Relaxed surfaces of Sc2Ti3Sn3 (P63/mcm)

Miller indices refer to the conventional cell with roughly a = 8.2 Å, c = 5.8 Å. A slab's termination, or an adsorbate's site, needn't be the most stable one. Unless it was free, the lattice is the bulk crystal's, which may come from another functional.

A (10-10) slab (8 Sc, 12 Sn and 12 Ti atoms), relaxed in r2SCAN:
32
Lattice="5.7276 0 0 0 8.1866 0 0 0 27.4599" pbc="T T F"
Sn 2.911 2.113 7.589
Sn 0.047 6.077 7.589
Sc 5.717 0.944 7.761
Sc 2.853 7.246 7.761
Ti 1.039 3.704 9.181
Ti 3.903 4.487 9.181
Sn 1.726 0.959 10.097
Sn 4.59 7.231 10.097
Ti 4.542 2.051 10.275
Ti 1.678 6.139 10.275
Ti 1.818 3.193 11.833
Ti 4.682 4.997 11.833
Sc 3.167 0.024 12.501
Sc 0.303 8.166 12.501
Sn 4.628 2.503 13.031
Sn 1.765 5.687 13.031
Sn 1.764 1.594 14.497
Sn 4.628 6.597 14.497
Sc 0.303 4.073 15.027
Sc 3.167 4.117 15.027
Ti 4.682 0.904 15.695
Ti 1.818 7.287 15.695
Ti 1.678 2.046 17.253
Ti 4.542 6.145 17.253
Sn 4.59 3.138 17.431
Sn 1.726 5.053 17.431
Ti 3.903 0.393 18.347
Ti 1.039 7.797 18.347
Sc 2.853 3.153 19.767
Sc 5.717 5.037 19.767
Sn 0.047 1.984 19.938
Sn 2.911 6.206 19.938

A (10-12) slab (16 Sc, 24 Sn and 24 Ti atoms), relaxed in r2SCAN with the first 28 atoms held:
64
Lattice="8.1866 0 0 0 15.3084 0 0 0 24.9108" pbc="T T F"
Ti 3.113 2.321 10.489
Ti 0.98 9.976 10.489
Sc 0 6.63 10.683
Sc 4.093 14.284 10.683
Sn 0.949 3.904 11.128
Ti 6.064 3.904 11.128
Sn 3.144 11.558 11.128
Ti 6.216 11.558 11.128
Sc 0 1.178 11.572
Sc 4.093 8.832 11.572
Ti 3.113 5.487 11.766
Ti 0.98 13.141 11.766
Sn 5.666 6.437 12.149
Sn 6.614 14.091 12.149
Sn 2.52 0.3 12.762
Sn 1.573 7.954 12.762
Ti 5.073 1.25 13.145
Ti 7.207 8.904 13.145
Sc 0 5.559 13.339
Sc 4.093 13.213 13.339
Ti 2.122 2.833 13.783
Sn 7.237 2.833 13.783
Ti 1.971 10.487 13.783
Sn 5.043 10.487 13.783
Sc 0 0.106 14.227
Sc 4.093 7.761 14.227
Ti 5.073 4.415 14.422
Ti 7.207 12.069 14.422
Sn 2.668 2.672 7.323
Sn 1.425 10.326 7.323
Sc 4.094 0.252 7.836
Sc 8.185 7.906 7.836
Sn 7.214 5.136 8.222
Sn 5.066 12.79 8.222
Sc 0.053 2.468 8.667
Ti 4.763 3.809 8.728
Sc 4.04 10.123 8.667
Ti 7.516 11.463 8.728
Ti 2.077 4.938 8.751
Ti 2.016 12.592 8.751
Ti 4.977 6.374 9.434
Sn 2.496 7.645 9.354
Ti 7.303 14.028 9.434
Sn 1.597 15.299 9.354
Sn 5.748 1.358 9.932
Sn 6.532 9.013 9.932
Sn 2.438 5.378 14.979
Sn 1.655 13.032 14.979
Ti 3.21 0.363 15.477
Ti 0.884 8.017 15.477
Sn 6.589 6.746 15.557
Sn 5.691 14.4 15.557
Ti 6.109 1.798 16.159
Ti 3.423 2.927 16.183
Sc 8.133 4.268 16.244
Ti 6.171 9.453 16.159
Ti 0.67 10.581 16.183
Sc 4.147 11.922 16.244
Sn 0.973 1.601 16.689
Sn 3.121 9.255 16.689
Sc 4.092 6.485 17.075
Sc 0.001 14.139 17.075
Sn 5.519 4.065 17.588
Sn 6.762 11.719 17.588

A (0001) slab (16 Sc, 24 Sn and 24 Ti atoms), relaxed in r2SCAN:
64
Lattice="8.1866 0 0 0 14.1965 0 0 0 26.3551" pbc="T T F"
Sc 4.077 2.303 7.33
Sc 8.171 9.401 7.33
Sn 5.695 4.37 8.552
Sn 1.007 7.06 8.649
Sn 1.602 11.468 8.552
Sn 5.1 14.158 8.649
Sn 1.563 2.692 8.673
Sn 5.656 9.79 8.673
Ti 6.177 7.049 9.115
Ti 2.084 14.148 9.115
Ti 3.222 5.506 9.274
Ti 7.316 12.605 9.274
Ti 7.541 1.166 9.507
Ti 3.448 8.265 9.507
Sc 8.176 4.68 10.03
Sc 4.083 11.779 10.03
Sc 4.174 2.368 10.186
Sc 0.081 9.466 10.186
Ti 4.98 5.573 11.439
Ti 0.887 12.672 11.439
Ti 1.029 1.659 11.719
Sn 2.483 4.296 11.743
Sn 7.335 7.072 11.735
Ti 5.122 8.757 11.719
Sn 6.576 11.394 11.743
Sn 3.242 14.17 11.735
Sn 6.634 2.742 11.762
Ti 2.1 7.055 11.757
Sn 2.541 9.84 11.762
Ti 6.193 14.153 11.757
Sc 4.104 2.371 13.181
Sc 8.176 4.727 13.174
Sc 0.011 9.469 13.181
Sc 4.083 11.825 13.174
Ti 1.993 0.043 14.599
Sn 4.945 0.027 14.62
Sn 1.611 2.802 14.612
Sn 5.646 4.356 14.593
Ti 3.064 5.44 14.636
Sn 0.852 7.125 14.62
Ti 6.087 7.142 14.599
Sn 5.704 9.9 14.612
Sn 1.553 11.454 14.593
Ti 7.158 12.538 14.636
Ti 7.3 1.525 14.917
Ti 3.206 8.623 14.917
Sc 8.106 4.73 16.169
Sc 4.013 11.829 16.169
Sc 4.104 2.418 16.325
Sc 0.011 9.516 16.325
Ti 4.738 5.932 16.848
Ti 0.645 13.03 16.848
Ti 0.871 1.592 17.081
Ti 4.964 8.69 17.081
Ti 6.103 0.049 17.24
Ti 2.009 7.147 17.24
Sn 3.087 0.038 17.706
Sn 2.53 4.406 17.682
Sn 7.18 7.137 17.706
Sn 6.624 11.505 17.682
Sn 6.585 2.728 17.804
Sn 2.491 9.826 17.804
Sc 0.016 4.795 19.025
Sc 4.109 11.893 19.025

A (10-11) slab (24 Sc, 36 Sn and 36 Ti atoms), relaxed in r2SCAN with the first 44 atoms held:
96
Lattice="9.9913 0 0 3.2834 14.9521 0 0 0 29.4662" pbc="T T F"
Sc 3.425 1.551 11.764
Sc 10.062 9.027 11.764
Sn 6.31 1.115 11.906
Sn 2.957 8.592 11.906
Ti 0.865 3.807 12.464
Ti 5.984 3.78 12.546
Ti 2.63 11.256 12.546
Ti 7.502 11.283 12.464
Sn 10.53 6.472 13.104
Sn 7.176 13.948 13.104
Sc 3.425 6.036 13.247
Sc 10.062 13.512 13.247
Ti 8.402 1.629 13.617
Sn 6.31 6.301 13.62
Ti 5.048 9.105 13.617
Sn 12.948 13.777 13.62
Sc 1.783 0.814 13.992
Sc 8.42 8.29 13.992
Sn 3.382 3.254 14.136
Sn 10.019 10.731 14.136
Ti 8.402 4.869 14.688
Ti 5.048 12.345 14.688
Ti 5.155 1.245 14.778
Ti 11.792 8.721 14.778
Sn 10.175 2.86 15.33
Sn 6.821 10.336 15.33
Sc 1.783 5.3 15.474
Sc 8.42 12.776 15.474
Ti 5.155 4.485 15.849
Sn 3.892 7.289 15.846
Ti 11.792 11.961 15.849
Sn 10.53 14.765 15.846
Sc 0.141 0.078 16.22
Sc 6.778 7.554 16.22
Sn 9.664 7.119 16.362
Sn 6.31 14.595 16.362
Ti 7.573 2.334 16.92
Ti 4.219 9.81 16.92
Ti 2.701 2.307 17.002
Ti 9.338 9.783 17.002
Sn 7.246 4.999 17.56
Sn 3.892 12.475 17.56
Sc 10.132 4.563 17.702
Sc 6.778 12.039 17.702
Sn 8.706 2.089 8.579
Sc 7.242 7.385 8.626
Sn 5.352 9.565 8.579
Sc 3.889 14.861 8.626
Sn 3.341 0.3 8.926
Sn 9.979 7.776 8.926
Sc 5.698 2.1 9.325
Ti 9.514 4.882 9.257
Sc 2.344 9.576 9.325
Ti 6.16 12.358 9.257
Ti 1.367 2.998 9.493
Ti 8.004 10.474 9.493
Sn 6.64 4.77 9.705
Sn 3.286 12.246 9.705
Ti 1.635 6.203 10.502
Ti 8.273 13.679 10.502
Sc 4.911 7.013 10.609
Sc 11.549 14.489 10.609
Sn 3.622 4.269 10.719
Sn 10.26 11.745 10.719
Ti 8.414 3.17 11.288
Ti 5.06 10.646 11.288
Sn 0.493 1.205 11.445
Sn 7.13 8.681 11.445
Ti 8.369 6.052 11.494
Ti 5.015 13.528 11.494
Ti 5.188 0.062 17.972
Sn 3.073 4.909 18.021
Ti 1.834 7.538 17.972
Sn 9.71 12.385 18.021
Ti 5.143 2.944 18.179
Ti 11.781 10.421 18.179
Sn 9.935 1.845 18.747
Sn 6.581 9.321 18.747
Sc 5.292 6.577 18.857
Sc 11.929 14.053 18.857
Ti 8.568 7.388 18.965
Ti 5.214 14.864 18.965
Sn 6.917 1.344 19.761
Sn 3.563 8.82 19.761
Ti 2.199 3.116 19.973
Ti 8.836 10.592 19.973
Sc 7.859 4.014 20.141
Sc 4.505 11.491 20.141
Ti 4.043 1.233 20.209
Ti 10.68 8.709 20.209
Sn 10.216 5.814 20.541
Sn 6.862 13.291 20.541
Sc 2.96 6.206 20.84
Sc 9.598 13.682 20.84
Sn 4.85 4.025 20.887
Sn 11.488 11.501 20.887
